Relaxed point defects in CdGa4As4Se (R3m)

Each is one defect in a periodic cell, named by the atoms that it adds and removes. Nearby atoms may have rearranged, and its site needn't be the most stable one. Unless it was free, the lattice is the bulk crystal's, which may come from another functional.

One Ga vacancy (As28Cd7Ga27Se7, charge -1), relaxed in r2SCAN:
69
Lattice="-8.0845 -7.0014 0 2.0211 -10.5021 0 0 -2.3338 16.8173" pbc="T T T"
Cd -6.063 -17.493 0.001
Cd -4.043 -14.012 0.01
Cd -2.015 -10.507 0.007
Cd -4.024 -7.003 0.002
Cd 0.014 -7.008 0.014
Cd -2.019 -3.504 0.008
As -6.084 -17.499 2.599
As -4.062 -14 2.607
As -6.08 -10.495 2.592
As -2.037 -10.494 2.605
As -4.059 -6.996 2.595
As -0.011 -6.998 2.608
As -2.04 -3.489 2.607
Ga -6.07 -15.176 3.434
Ga -4.051 -11.669 3.412
Ga -0.008 -11.666 3.43
Ga -6.07 -8.168 3.402
Ga -2.026 -8.163 3.413
Ga -4.055 -4.673 3.414
Ga -0.006 -4.664 3.408
As -6.091 -15.188 5.895
As -4.056 -11.659 5.88
As -0.014 -11.645 5.891
As -6.082 -8.16 5.86
As -2.039 -8.157 5.872
As -4.056 -4.657 5.88
As -0.005 -4.666 5.873
Ga -4.051 -16.346 6.734
Ga -6.066 -12.849 6.688
Ga -2.026 -12.832 6.693
Ga -4.056 -9.32 6.691
Ga -2.027 -5.824 6.686
Ga -0.004 -2.327 6.717
Ga -0.042 -9.315 6.793
As -6.095 -12.866 9.145
As -1.983 -5.787 9.139
As 0.03 -2.201 9.148
As -4.148 -16.445 9.17
As -2.042 -12.829 9.151
As 0.205 -9.484 9.202
As -4.037 -9.322 9.151
Ga -4.076 -14.068 9.927
Ga -6.099 -10.468 9.913
Ga -1.957 -10.42 9.893
Ga -0.033 -7.116 9.901
Ga -4.072 -6.946 9.906
Ga -1.987 -3.418 9.931
As -6.036 -17.506 12.111
As -4.06 -14.019 12.394
As -6.05 -10.479 12.386
As -1.99 -10.513 12.374
As -4.046 -7.009 12.383
As 0.028 -7.023 12.378
As -2.004 -3.468 12.398
Ga -6.053 -15.305 13.148
Ga -2.003 -15.172 13.136
Ga -4.023 -11.671 13.139
Ga 0.125 -11.597 13.141
Ga -2.005 -8.177 13.137
Ga -6.146 -8.103 13.149
Ga 0.023 -4.678 13.133
Se -6.059 -15.167 15.599
Se -2.02 -15.169 15.585
Se -4.038 -11.671 15.585
Se -0.004 -11.665 15.594
Se -6.049 -8.173 15.603
Se -2.008 -8.166 15.586
Se -0.002 -4.662 15.582
Cd -6.065 -12.837 16.814

One Ga vacancy (As28Cd7Ga27Se7, charge +1), loosely relaxed in r2SCAN:
69
Lattice="-8.0845 -7.0014 0 2.0211 -10.5021 0 0 -2.3338 16.8173" pbc="T T T"
Cd -7.544 -7.26 0.955
As -6.099 -10.547 2.513
As -2.118 -10.524 2.534
As -3.973 -6.985 2.512
As -2.051 -3.542 2.521
As -4.126 -14.04 2.591
As -0.018 -6.964 2.589
Ga -6.089 -8.146 3.111
As -6.134 -15.286 3.362
Ga -4.149 -11.689 3.422
Ga -2.009 -8.19 3.416
Ga -4.071 -4.714 3.399
Ga -0.002 -4.632 3.416
Ga -0.439 -11.912 3.536
As -6.135 -8.118 5.665
As -6.101 -15.098 5.858
As -4.074 -11.63 5.865
As -0.025 -11.635 5.891
As -2.067 -8.126 5.865
As -4.072 -4.637 5.858
As -0.044 -4.632 5.864
Ga -4.057 -16.348 6.614
Ga -4.101 -9.285 6.611
Ga 0.016 -2.307 6.631
Ga -6.09 -12.761 6.672
Ga -2.061 -12.824 6.687
Ga -0.048 -9.289 6.665
Ga -2.046 -5.803 6.682
As -4.07 -16.332 9.095
As -6.076 -12.822 9.127
As -2.026 -12.827 9.14
As -4.065 -9.317 9.098
As 0.001 -9.308 9.133
As -2.042 -5.819 9.147
As -0.009 -2.316 9.104
Ga -6.066 -17.509 9.943
Ga -4.045 -14.008 9.917
Ga -6.064 -10.489 9.927
Ga -2.014 -10.494 9.926
Ga -4.059 -7.002 9.933
Ga 0 -6.977 9.947
Ga -2.007 -3.493 9.954
As -6.061 -17.527 12.415
As -4.034 -14.004 12.385
As -6.057 -10.505 12.397
As -1.99 -10.519 12.418
As -4.043 -7.016 12.411
As 0.015 -6.988 12.415
As -2.009 -3.498 12.436
Ga -6.039 -15.193 13.146
Ga -2.009 -15.19 13.172
Ga -4.019 -11.675 13.173
Ga -6.051 -8.193 13.221
Ga -1.989 -8.186 13.154
Ga 0.028 -4.664 13.237
Ga 0.042 -11.693 13.308
Se -6.069 -15.204 15.57
Se -2.067 -15.224 15.609
Se -3.986 -11.666 15.604
Se -1.913 -8.164 15.587
Se -6.175 -8.292 15.673
Se 0.046 -4.499 15.68
Se 0.294 -11.873 15.751
Cd -6.064 -12.876 16.716
Cd -1.915 -12.837 16.723
Cd -3.987 -9.258 16.718
Cd -1.953 -5.789 16.712
Cd -4.087 -16.443 16.773
Cd 0.039 -9.502 16.77

One Ga vacancy (As28Cd7Ga27Se7, charge -2, atomic moments summing to 0.6 μB), relaxed in r2SCAN:
69
Lattice="-8.0845 -7.0014 0 2.0211 -10.5021 0 0 -2.3338 16.8173" pbc="T T T"
Cd -6.065 -17.491 0.003
Cd -4.051 -14.008 0.01
Cd -6.067 -10.495 0.002
Cd -2.021 -10.504 0.009
Cd -4.03 -6.999 0.004
Cd 0.01 -7.004 0.011
Cd -2.022 -3.5 0.005
As -6.08 -17.499 2.601
As -4.057 -14 2.607
As -6.077 -10.494 2.597
As -2.036 -10.493 2.605
As -4.056 -6.996 2.598
As -0.007 -6.998 2.606
As -2.033 -3.487 2.602
Ga -6.063 -15.179 3.441
Ga -4.045 -11.67 3.42
Ga -0.003 -11.665 3.435
Ga -6.066 -8.169 3.418
Ga -2.02 -8.164 3.421
Ga -4.041 -4.671 3.417
Ga -0.001 -4.668 3.415
As -6.08 -15.187 5.898
As -4.051 -11.662 5.885
As -0.007 -11.65 5.892
As -6.084 -8.153 5.874
As -2.034 -8.163 5.877
As -4.049 -4.661 5.877
As -0.002 -4.662 5.875
Ga -6.061 -12.854 6.692
Ga -2.011 -12.839 6.695
Ga -4.055 -9.322 6.692
Ga -2.016 -5.832 6.686
Ga 0.002 -2.335 6.737
Ga -4.031 -16.338 6.752
Ga -0.024 -9.325 6.788
As -1.993 -5.801 9.144
As -4.175 -16.454 9.183
As -6.078 -12.865 9.151
As -2.035 -12.822 9.155
As 0.185 -9.468 9.206
As -4.054 -9.32 9.152
As 0.023 -2.18 9.168
Ga -4.044 -14.09 9.893
Ga -6.114 -10.484 9.888
Ga -1.961 -10.425 9.87
Ga -0.021 -7.115 9.879
Ga -4.082 -6.942 9.885
Ga -1.963 -3.438 9.898
As -6.052 -17.502 12.128
As -4.06 -14.015 12.379
As -6.059 -10.482 12.377
As -2 -10.513 12.366
As -4.055 -7.009 12.377
As 0.023 -7.019 12.372
As -2.012 -3.471 12.384
Ga -6.051 -15.296 13.135
Ga -2.005 -15.174 13.126
Ga -4.027 -11.673 13.127
Ga 0.116 -11.606 13.134
Ga -2.008 -8.178 13.123
Ga -6.15 -8.113 13.135
Ga 0.016 -4.68 13.123
Se -6.064 -15.159 15.6
Se -2.026 -15.168 15.585
Se -4.042 -11.666 15.585
Se -0.01 -11.664 15.599
Se -6.053 -8.17 15.601
Se -2.013 -8.165 15.582
Se -0.004 -4.659 15.583

One Ga vacancy (As28Cd7Ga27Se7, atomic moments summing to 0.5 μB), relaxed in r2SCAN:
69
Lattice="-8.0845 -7.0014 0 2.0211 -10.5021 0 0 -2.3338 16.8173" pbc="T T T"
Cd -6.046 -17.7 2.294
As -4.034 -13.991 2.541
As -6.073 -10.562 2.5
As -2.101 -10.508 2.498
As -3.946 -7.004 2.479
As -0.013 -6.916 2.549
As -2.096 -3.559 2.489
As -6.067 -15.128 3.338
Ga -0.189 -11.775 3.311
Ga -5.887 -8.253 3.288
Ga -4.084 -11.663 3.378
Ga -1.972 -8.205 3.37
Ga -4.046 -4.745 3.386
Ga -0.03 -4.588 3.375
As -6.062 -15.106 5.837
As -0.002 -11.657 5.78
As -4.04 -11.647 5.835
As -6.057 -8.162 5.774
As -2.031 -8.146 5.835
As -4.037 -4.653 5.841
As -0.021 -4.644 5.837
Ga -4.008 -16.353 6.613
Ga -2.01 -12.824 6.637
Ga -4.034 -9.324 6.649
Ga -0.018 -9.341 6.61
Ga 0.009 -2.313 6.614
Ga -6.062 -12.763 6.653
Ga -2.014 -5.828 6.662
As -4.057 -16.334 9.089
As -6.07 -12.819 9.111
As -2.015 -12.833 9.1
As -4.04 -9.33 9.114
As 0.013 -9.322 9.088
As -2.033 -5.829 9.125
As -0.008 -2.318 9.084
Ga -6.058 -17.511 9.929
Ga -4.036 -14.003 9.901
Ga -6.065 -10.486 9.924
Ga -1.994 -10.507 9.913
Ga -4.048 -7.008 9.934
Ga 0.006 -6.994 9.919
Ga -2.006 -3.5 9.933
As -6.066 -17.527 12.395
As -4.044 -14.005 12.365
As -6.083 -10.499 12.384
As -2 -10.518 12.387
As -4.054 -7.014 12.407
As 0.007 -6.994 12.386
As -2.015 -3.503 12.401
Ga -6.054 -15.196 13.14
Ga -4.043 -11.668 13.136
Ga -1.999 -8.186 13.14
Ga -2.012 -15.181 13.163
Ga 0.018 -11.69 13.271
Ga -6.058 -8.185 13.259
Ga 0.01 -4.682 13.256
Se -2.078 -15.218 15.595
Se -6.076 -15.133 15.568
Se -4.017 -11.646 15.561
Se -1.976 -8.174 15.573
Se -0.002 -4.375 15.641
Se 0.246 -11.85 15.676
Se -6.335 -8.353 15.654
Cd -4.106 -16.497 16.694
Cd -6.151 -12.754 16.692
Cd -1.949 -12.802 16.689
Cd 0.034 -9.489 16.706
Cd -4.119 -9.232 16.671
Cd -1.914 -5.778 16.679

One Ga vacancy (As28Cd7Ga27Se7, charge +3), loosely relaxed in r2SCAN:
69
Lattice="-8.0845 -7.0014 0 2.0211 -10.5021 0 0 -2.3338 16.8173" pbc="T T T"
Cd -1.998 -3.537 0.009
As -6.068 -10.535 2.549
As -6.077 -17.609 2.553
As -3.999 -14.038 2.578
As -2.061 -10.577 2.593
As -4.022 -7.055 2.551
As -0.043 -7.033 2.593
As -2.001 -3.561 2.612
Ga -6.051 -15.239 2.862
Ga -0.033 -11.731 3.346
Ga -6.018 -8.213 3.322
Ga -4 -4.758 3.349
Ga -4.092 -11.722 3.376
Ga -2.028 -8.269 3.362
Ga 0.056 -4.709 3.383
As -0.002 -11.735 5.822
As -6.114 -8.208 5.804
As -2.089 -8.203 5.839
As -3.949 -4.658 5.823
As -4.112 -11.706 5.879
As 0.06 -4.678 5.886
As -6.064 -13.028 6.625
Ga -2.042 -12.864 6.704
Ga -4.122 -9.367 6.71
Ga -1.953 -5.876 6.714
Ga 0.002 -2.336 6.743
Ga -0.413 -9.602 6.835
Ga -5.618 -6.079 6.82
As -6.067 -12.788 9.1
As -2.016 -12.824 9.14
As -4.052 -9.322 9.147
As -2.035 -5.824 9.148
As -4.068 -16.324 9.158
As 0.007 -9.325 9.172
As -0.021 -2.336 9.164
Ga -4.023 -13.98 9.925
Ga -0.007 -6.977 9.925
Ga -6.064 -17.538 9.962
Ga -6.06 -10.462 9.952
Ga -2.037 -10.507 9.972
Ga -4.024 -7.006 9.967
Ga -2.027 -3.505 9.968
As -6.065 -17.509 12.41
As -4.056 -14.004 12.383
As -6.069 -10.518 12.4
As -2.02 -10.506 12.415
As -4.049 -7.003 12.409
As 0.011 -7.001 12.377
As -2.03 -3.505 12.414
Ga -2.004 -8.173 13.149
Ga -6.055 -15.181 13.165
Ga -2.021 -15.179 13.165
Ga -4.034 -11.683 13.162
Ga 0.011 -11.684 13.185
Ga -6.056 -8.19 13.168
Ga 0.001 -4.683 13.158
Se -6.067 -15.211 15.588
Se -1.994 -15.202 15.589
Se -4.035 -11.702 15.579
Se -0.014 -11.694 15.61
Se -6.064 -8.193 15.591
Se -2.028 -8.175 15.574
Se 0.003 -4.722 15.575
Cd -0.001 -2.395 16.745
Cd -4.019 -16.352 16.768
Cd -6.048 -12.877 16.767
Cd -2.034 -12.885 16.802
Cd -4.035 -9.372 16.767
Cd -0.028 -9.351 16.781

One Ga vacancy (As28Cd7Ga27Se7, charge +2, atomic moments summing to 0.5 μB), relaxed in r2SCAN:
69
Lattice="-8.0845 -7.0014 0 2.0211 -10.5021 0 0 -2.3338 16.8173" pbc="T T T"
Cd -0.001 -7.019 0
Cd -1.991 -3.543 0.003
As -6.055 -17.607 2.556
As -3.975 -14.031 2.574
As -2.044 -10.568 2.596
As -6.054 -10.525 2.566
As -4.02 -7.039 2.58
As -0.019 -7.033 2.625
As -1.989 -3.554 2.601
Ga -6.019 -15.24 2.92
Ga -4.074 -11.718 3.388
Ga -0.014 -11.725 3.353
Ga -2.023 -8.259 3.38
Ga -6.01 -8.214 3.384
Ga -3.979 -4.733 3.397
Ga 0.062 -4.694 3.404
As 0.016 -11.739 5.825
As -6.101 -8.149 5.84
As -4.086 -11.701 5.887
As -2.082 -8.201 5.851
As -3.997 -4.674 5.852
As 0.047 -4.68 5.892
Ga -4.033 -16.289 6.627
As -6.038 -13.053 6.607
Ga -2.019 -12.878 6.681
Ga -4.135 -9.336 6.704
Ga -1.987 -5.861 6.691
Ga 0.041 -2.34 6.703
Ga -0.383 -9.599 6.823
As -4.047 -16.338 9.097
As -6.049 -12.811 9.091
As -2.017 -12.842 9.131
As -4.041 -9.327 9.14
As -2.029 -5.836 9.135
As -0.009 -2.337 9.139
As 0.018 -9.344 9.171
Ga -6.02 -17.53 9.939
Ga -4.021 -14.03 9.919
Ga -6.054 -10.473 9.924
Ga -4.037 -7.002 9.934
Ga 0.001 -6.991 9.909
Ga -2.013 -3.511 9.94
Ga -2.03 -10.525 9.955
As -6.056 -17.525 12.396
As -4.041 -14.009 12.381
As -6.062 -10.524 12.383
As -2.012 -10.517 12.404
As -4.031 -7.014 12.392
As 0.026 -7.017 12.371
As -2.018 -3.513 12.396
Ga -1.991 -8.185 13.149
Ga 0.012 -4.694 13.149
Ga -6.036 -15.199 13.16
Ga -2.006 -15.19 13.157
Ga -4.03 -11.687 13.159
Ga 0.019 -11.694 13.179
Ga -6.04 -8.193 13.158
Se -6.058 -15.206 15.589
Se -1.982 -15.195 15.584
Se -4.032 -11.695 15.582
Se -0.004 -11.689 15.61
Se -6.044 -8.196 15.586
Se -2.008 -8.192 15.581
Se 0.014 -4.716 15.571
Cd -4.007 -16.352 16.769
Cd -6.044 -12.872 16.787
Cd -2.028 -12.876 16.809
Cd -4.023 -9.369 16.8
Cd 0.012 -2.385 16.754

One interstitial As atom (As29Cd7Ga28Se7, charge -3), loosely relaxed in r2SCAN:
71
Lattice="-8.0845 -7.0014 0 2.0211 -10.5021 0 0 -2.3338 16.8173" pbc="T T T"
Cd -2.071 -10.495 0.029
Cd -2.148 -3.515 0.004
Cd -0.025 -0.039 0.045
Cd -4.119 -13.971 0.06
Cd -6.134 -10.498 0.07
Cd -4.077 -6.995 0.059
As -0.084 -6.98 2.537
As -4.167 -14.011 2.623
As -6.135 -10.489 2.641
As -2.143 -10.479 2.583
As 1.925 -10.548 2.61
As -4.128 -6.986 2.629
As -2.136 -3.512 2.552
Ga -6.186 -15.231 3.429
Ga -4.119 -11.688 3.425
Ga -0.145 -11.676 3.389
Ga -6.128 -8.176 3.437
Ga -2.066 -8.151 3.413
Ga -4.136 -4.648 3.415
Ga -0.048 -4.6 3.56
As 0.387 -5.997 5.59
As -1.019 -3.386 5.661
As -0.142 -11.616 5.825
As -6.099 -15.169 5.871
As -4.04 -11.671 5.875
As -5.938 -8.148 5.879
As -2.06 -8.099 5.878
As -4.146 -4.679 5.883
Ga -4.118 -16.346 6.603
Ga -2.074 -12.837 6.593
Ga -3.941 -9.352 6.565
Ga -0.022 -9.3 6.565
Ga -1.927 -5.684 6.55
Ga -6.169 -11.868 7
Ga -7.297 -9.754 7.036
As -4.04 -16.313 9.099
As -2.019 -12.819 9.094
As -4.048 -9.329 9.092
As -0.006 -9.306 9.089
As -1.998 -5.787 9.059
As -6.039 -12.81 9.252
As 0.029 -2.258 9.295
Ga -4.008 -14 9.915
Ga -2.014 -10.486 9.889
Ga -4.015 -6.983 9.85
Ga 0.004 -6.987 9.899
Ga -2.007 -3.481 9.894
Ga -6.057 -17.424 9.953
Ga -6.037 -10.477 10.04
As -6.071 -17.458 12.421
As -4.047 -13.992 12.391
As -2.028 -10.495 12.372
As -4.05 -6.991 12.35
As -0.021 -6.986 12.381
As -2.036 -3.504 12.368
As -6.048 -10.477 12.493
Ga 0.003 -11.679 13.135
Ga -2.027 -15.172 13.157
Ga -6.071 -15.139 13.2
Ga -4.021 -11.671 13.201
Ga -2.034 -8.167 13.157
Ga -6.058 -8.138 13.203
Ga -0.002 -4.664 13.178
Se -0.027 -11.741 15.548
Se -6.145 -15.153 15.616
Se -2.11 -15.161 15.568
Se -4.097 -11.669 15.62
Se -2.071 -8.187 15.567
Se -6.105 -8.141 15.628
Se -0.072 -4.695 15.598
Cd -0.082 -9.44 16.812

One interstitial As atom (As29Cd7Ga28Se7, charge -1), loosely relaxed in r2SCAN:
71
Lattice="-8.0845 -7.0014 0 2.0211 -10.5021 0 0 -2.3338 16.8173" pbc="T T T"
Cd -6.118 -10.413 0.034
Cd -0.044 -6.873 0.044
Cd -4.09 -14.086 0.137
Cd -2.071 -10.54 0.06
Cd -4.084 -6.94 0.06
Cd -2.013 -3.351 0.158
As -0.507 -1.288 1.924
As -5.095 -16.88 2.206
As -6.132 -10.413 2.632
As -2.089 -10.442 2.646
As -3.819 -7.069 2.638
As 0.112 -6.97 2.629
As -3.937 -13.833 2.711
As -2.189 -3.7 2.733
Ga -0.28 -11.839 3.419
Ga -5.871 -8.083 3.426
Ga -1.828 -8.149 3.444
Ga -0.034 -4.634 3.418
Ga -5.927 -15.033 3.454
Ga -4.093 -11.525 3.459
Ga -4.132 -4.805 3.481
As -6.065 -15.162 5.906
As -0.021 -11.668 5.857
As -4.05 -11.644 5.918
As -1.998 -8.154 5.896
As -6.065 -8.146 5.884
As -4.071 -4.683 5.932
As 0 -4.661 5.891
Ga 0.001 -2.328 6.646
Ga -4.048 -16.341 6.722
Ga -6.055 -12.832 6.69
Ga -2.025 -12.836 6.678
Ga 0.008 -9.35 6.668
Ga -4.032 -9.317 6.672
Ga -2.01 -5.831 6.686
As -2.032 -12.835 9.145
As 0.005 -9.356 9.125
As -4.04 -9.307 9.126
As -2.015 -5.831 9.149
As -0.006 -2.32 9.122
As -4.049 -16.332 9.178
As -6.063 -12.83 9.151
Ga -6.047 -10.488 9.914
Ga -2.026 -10.495 9.921
Ga 0.016 -7.034 9.913
Ga -2.016 -3.497 9.932
Ga -6.057 -17.511 9.96
Ga -4.036 -14.002 9.966
Ga -4.027 -6.994 9.958
As -6.054 -17.505 12.416
As -4.034 -14.002 12.432
As -6.047 -10.496 12.363
As -2.043 -10.487 12.377
As -4.028 -6.994 12.417
As 0.012 -7.049 12.36
As -2.016 -3.502 12.388
Ga -0.01 -11.659 13.125
Ga 0.036 -4.718 13.063
Ga -6.044 -15.18 13.216
Ga -1.996 -15.172 13.217
Ga -4.037 -11.67 13.199
Ga -6.035 -8.177 13.186
Ga -2.004 -8.17 13.212
Se -0.025 -4.747 15.425
Se -0.228 -11.498 15.518
Se -2.075 -15.194 15.643
Se -6.042 -15.137 15.645
Se -4.069 -11.617 15.622
Se -6.147 -8.192 15.587
Se -2.078 -8.057 15.631
Cd 1.709 -12.838 16.497

One interstitial As atom (As29Cd7Ga28Se7, charge +1), loosely relaxed in r2SCAN:
71
Lattice="-8.0845 -7.0014 0 2.0211 -10.5021 0 0 -2.3338 16.8173" pbc="T T T"
Cd -6.175 -10.495 0.02
Cd -2.005 -10.51 0.016
Cd -0.108 -7.041 0.022
Cd -2.144 -3.589 0.106
As -4.649 -4.899 1.778
As -4.435 -13.874 2.413
As -4.187 -7.277 2.424
As -6.038 -17.432 2.552
As -5.94 -10.531 2.6
As -1.975 -10.48 2.608
As -0.107 -6.973 2.611
As -1.567 -3.294 2.636
Ga -6.217 -15.181 3.42
Ga -3.925 -11.67 3.441
Ga -6.173 -8.241 3.435
Ga 0.096 -11.512 3.455
Ga -2.065 -8.124 3.452
Ga 0.219 -4.701 3.484
Ga -3.388 -4.391 3.67
As -6.074 -15.161 5.862
As -4.016 -11.687 5.893
As 0.036 -11.643 5.898
As -6.063 -8.191 5.871
As -2.033 -8.166 5.9
As 0.04 -4.684 5.919
As -3.995 -4.656 5.959
Ga -4.056 -16.365 6.613
Ga -6.024 -12.852 6.701
Ga -1.97 -12.799 6.704
Ga -4.029 -9.356 6.682
Ga 0.011 -9.327 6.69
Ga -1.961 -5.86 6.723
Ga 0.021 -2.35 6.688
As -4.043 -16.346 9.08
As -6.058 -12.854 9.146
As -2.014 -12.84 9.149
As -4.055 -9.348 9.136
As -0.009 -9.331 9.136
As -0.003 -2.344 9.136
As -2.027 -5.838 9.156
Ga -6.058 -17.514 9.903
Ga -4.026 -14.035 9.908
Ga -6.063 -10.526 9.928
Ga -2.017 -10.506 9.928
Ga -4.047 -7.016 9.914
Ga -0.001 -7.006 9.925
Ga -2.008 -3.511 9.944
As -6.084 -17.52 12.358
As -4.053 -14.045 12.36
As -6.086 -10.532 12.386
As -2.038 -10.513 12.387
As -4.067 -7.011 12.376
As -0.038 -7.002 12.37
As -2.029 -3.517 12.404
Ga -6.099 -15.187 13.083
Ga -4.048 -11.718 13.093
Ga -0.007 -11.686 13.146
Ga -6.083 -8.198 13.122
Ga -2.018 -15.192 13.17
Ga -2.04 -8.186 13.154
Ga -0.004 -4.693 13.192
Se -6.31 -15.108 15.488
Se -4.095 -11.884 15.508
Se -6.097 -8.137 15.53
Se -2.05 -15.178 15.606
Se -0.021 -11.67 15.578
Se -2.109 -8.196 15.587
Se -0.12 -4.693 15.621
Cd -4.268 -16.178 16.575
Cd -4.113 -9.561 16.593
Cd -8.079 -9.334 16.764

One interstitial As atom (As29Cd7Ga28Se7, charge -2, atomic moments summing to 0.6 μB), relaxed in r2SCAN:
71
Lattice="-8.0845 -7.0014 0 2.0211 -10.5021 0 0 -2.3338 16.8173" pbc="T T T"
Cd -2.079 -10.491 -0.002
Cd -4.101 -7.004 0.047
Cd -4.114 -13.953 0.061
Cd -6.155 -10.504 0.101
As -0.133 -6.973 2.509
As -2.138 -3.561 2.526
As -4.183 -14.016 2.627
As 1.903 -10.575 2.552
As -2.169 -10.499 2.556
As -4.155 -7.001 2.617
As -6.165 -10.499 2.68
Ga -6.23 -15.249 3.309
Ga -0.167 -11.719 3.29
Ga -4.14 -11.694 3.439
Ga -6.153 -8.173 3.444
Ga -2.094 -8.175 3.382
Ga -4.151 -4.665 3.399
Ga -0.06 -4.639 3.601
As -0.166 -11.725 5.73
As 0.551 -6.034 5.691
As -0.972 -3.416 5.736
As -6.235 -15.236 5.757
As -2.047 -8.117 5.849
As -3.987 -11.601 5.883
As -5.998 -8.062 5.895
As -4.118 -4.699 5.869
Ga -4.129 -16.227 6.616
Ga -2.088 -12.879 6.604
Ga -0.069 -9.416 6.592
Ga -3.977 -9.267 6.598
Ga -1.845 -5.733 6.592
Ga -6.066 -11.815 7.061
Ga -7.244 -9.734 7.078
As -4.049 -16.277 9.104
As -2.003 -12.818 9.095
As -4.04 -9.309 9.113
As 0.001 -9.312 9.092
As -1.987 -5.786 9.077
As -6.012 -12.784 9.288
As 0.051 -2.255 9.322
Ga -2.01 -10.486 9.893
Ga -4.02 -6.965 9.852
Ga 0.021 -6.978 9.893
Ga -1.99 -3.475 9.903
Ga -6.046 -17.418 9.963
Ga -3.988 -13.98 9.955
Ga -6.017 -10.458 10.088
As -4.051 -6.975 12.344
As -6.068 -17.445 12.425
As -4.034 -13.984 12.42
As -2.031 -10.495 12.37
As -0.015 -6.988 12.373
As -2.029 -3.493 12.378
As -6.042 -10.463 12.523
Ga 0.006 -11.664 13.135
Ga -2.036 -8.164 13.131
Ga -2.014 -15.166 13.17
Ga -6.066 -15.128 13.203
Ga -4.021 -11.665 13.216
Ga -6.055 -8.12 13.206
Ga 0.002 -4.666 13.17
Se -0.036 -11.715 15.55
Se -2.105 -8.198 15.539
Se -2.094 -15.164 15.579
Se -6.14 -15.142 15.619
Se -4.122 -11.678 15.633
Se -6.105 -8.117 15.627
Se -0.073 -4.711 15.588
Cd -0.1 -9.393 16.776
Cd -2.13 -5.878 16.797
Cd -0.026 -2.376 16.803

One interstitial As atom (As29Cd7Ga28Se7, atomic moments summing to 0.5 μB), loosely relaxed in r2SCAN:
71
Lattice="-8.0845 -7.0014 0 2.0211 -10.5021 0 0 -2.3338 16.8173" pbc="T T T"
Cd -6.113 -10.453 0.013
Cd -2.07 -10.519 0.042
Cd -4.043 -6.973 0.042
Cd -0.008 -6.937 0.037
Cd -4.047 -13.984 0.119
Cd -2.042 -3.457 0.127
As -0.446 -1.276 2.02
As -5.16 -16.822 2.188
As -6.121 -10.497 2.611
As -2.08 -10.45 2.629
As -3.896 -7.068 2.627
As 0.043 -6.97 2.623
As -3.964 -13.859 2.703
As -2.201 -3.696 2.712
Ga -5.915 -8.177 3.388
Ga -0.054 -4.656 3.433
Ga -5.998 -14.986 3.475
Ga -0.299 -11.854 3.47
Ga -4.062 -11.567 3.463
Ga -1.892 -8.16 3.457
Ga -4.142 -4.801 3.501
As -6.082 -15.156 5.912
As -0.034 -11.662 5.889
As -4.066 -11.638 5.915
As -2.021 -8.152 5.904
As -6.097 -8.142 5.852
As -4.081 -4.678 5.939
As -0.015 -4.654 5.893
Ga -4.063 -16.339 6.711
Ga -6.07 -12.824 6.692
Ga -2.043 -12.831 6.688
Ga -4.055 -9.31 6.674
Ga -0.01 -9.337 6.683
Ga -2.019 -5.826 6.688
Ga -0.012 -2.328 6.66
As -2.04 -12.832 9.149
As -4.053 -9.308 9.133
As -0.008 -9.341 9.14
As -2.016 -5.822 9.143
As -0.012 -2.318 9.13
As -4.06 -16.333 9.167
As -6.068 -12.825 9.15
Ga -6.059 -10.489 9.923
Ga -2.03 -10.497 9.93
Ga -4.026 -6.986 9.931
Ga 0.01 -7.014 9.924
Ga -2.022 -3.493 9.931
Ga -6.068 -17.507 9.955
Ga -4.042 -14.004 9.959
As -6.062 -17.502 12.414
As -4.04 -14.002 12.426
As -6.06 -10.495 12.38
As -2.04 -10.487 12.396
As -4.014 -6.979 12.385
As 0.009 -7.029 12.379
As -2.021 -3.49 12.391
Ga -6.018 -8.158 13.125
Ga 0.014 -4.699 13.104
Ga -6.045 -15.178 13.204
Ga -2 -15.166 13.2
Ga -4.04 -11.67 13.187
Ga -0.007 -11.66 13.156
Ga -2.005 -8.166 13.198
Se -5.986 -8.083 15.529
Se -0.045 -4.712 15.5
Se -6.047 -15.154 15.634
Se -2.029 -15.167 15.63
Se -4.072 -11.637 15.616
Se -0.115 -11.591 15.581
Se -2.031 -8.112 15.623
Cd 2.005 -12.771 16.456

One interstitial Se atom (As28Cd7Ga28Se8, charge -2), relaxed in r2SCAN:
71
Lattice="-8.0845 -7.0014 0 2.0211 -10.5021 0 0 -2.3338 16.8173" pbc="T T T"
Cd -6.007 -17.438 0.024
Cd -2.004 -10.557 0.034
Cd -6.073 -10.524 0.045
Cd -0.128 -6.977 0.021
Cd -4.161 -13.917 0.063
Cd -4.089 -7.156 0.088
Cd -1.906 -3.429 0.071
Se -4.043 -4.675 0.823
As -6.051 -17.422 2.636
As -1.997 -10.571 2.64
As -6.074 -10.499 2.636
As -0.127 -7.001 2.632
As -4.236 -13.901 2.76
As -4.085 -7.195 2.777
As -1.865 -3.409 2.77
Ga -4.051 -4.677 3.23
Ga -6.177 -15.107 3.468
Ga -4.065 -11.621 3.471
Ga 0.089 -11.628 3.47
Ga -2.057 -8.275 3.474
Ga -6.123 -8.209 3.481
Ga 0.044 -4.682 3.469
As -4.068 -4.673 5.796
As -6.114 -15.19 5.926
As -4.054 -11.644 5.922
As -0.012 -11.643 5.927
As -6.111 -8.189 5.932
As -2.024 -8.187 5.931
As -0.001 -4.693 5.922
Ga -4.041 -16.338 6.649
Ga -2.022 -12.87 6.637
Ga -6.057 -12.855 6.669
Ga -4.052 -9.333 6.702
Ga -0.017 -9.344 6.749
Ga -2.05 -5.835 6.651
Ga -0.024 -2.355 6.692
As -4.059 -16.349 9.113
As -2.036 -12.869 9.103
As -6.067 -12.847 9.108
As -2.041 -5.84 9.115
As -0.009 -2.344 9.137
As -4.056 -9.341 9.153
As -0.031 -9.346 9.177
Ga -6.074 -17.512 9.918
Ga -4.056 -14.024 9.908
Ga -2.037 -10.555 9.919
Ga -6.062 -10.534 9.912
Ga -4.048 -7.009 9.94
Ga 0.004 -6.996 9.906
Ga -2.012 -3.512 9.914
As 0.008 -7.005 12.343
As -6.095 -17.511 12.36
As -4.065 -14.015 12.352
As -2.034 -10.558 12.359
As -6.08 -10.541 12.351
As -4.049 -7.011 12.371
As -2.01 -3.507 12.359
Ga -6.064 -15.189 13.144
Ga -2.016 -15.144 13.115
Ga -6.101 -8.212 13.097
Ga -1.981 -8.22 13.089
Ga -4.051 -11.696 13.152
Ga 0.002 -11.696 13.185
Ga 0 -4.695 13.154
Se -6.111 -8.185 15.442
Se -2.017 -8.192 15.434
Se -2.022 -15.098 15.458
Se -6.141 -15.171 15.574
Se -4.048 -11.725 15.582
Se -0.004 -11.667 15.613
Se 0.034 -4.63 15.582
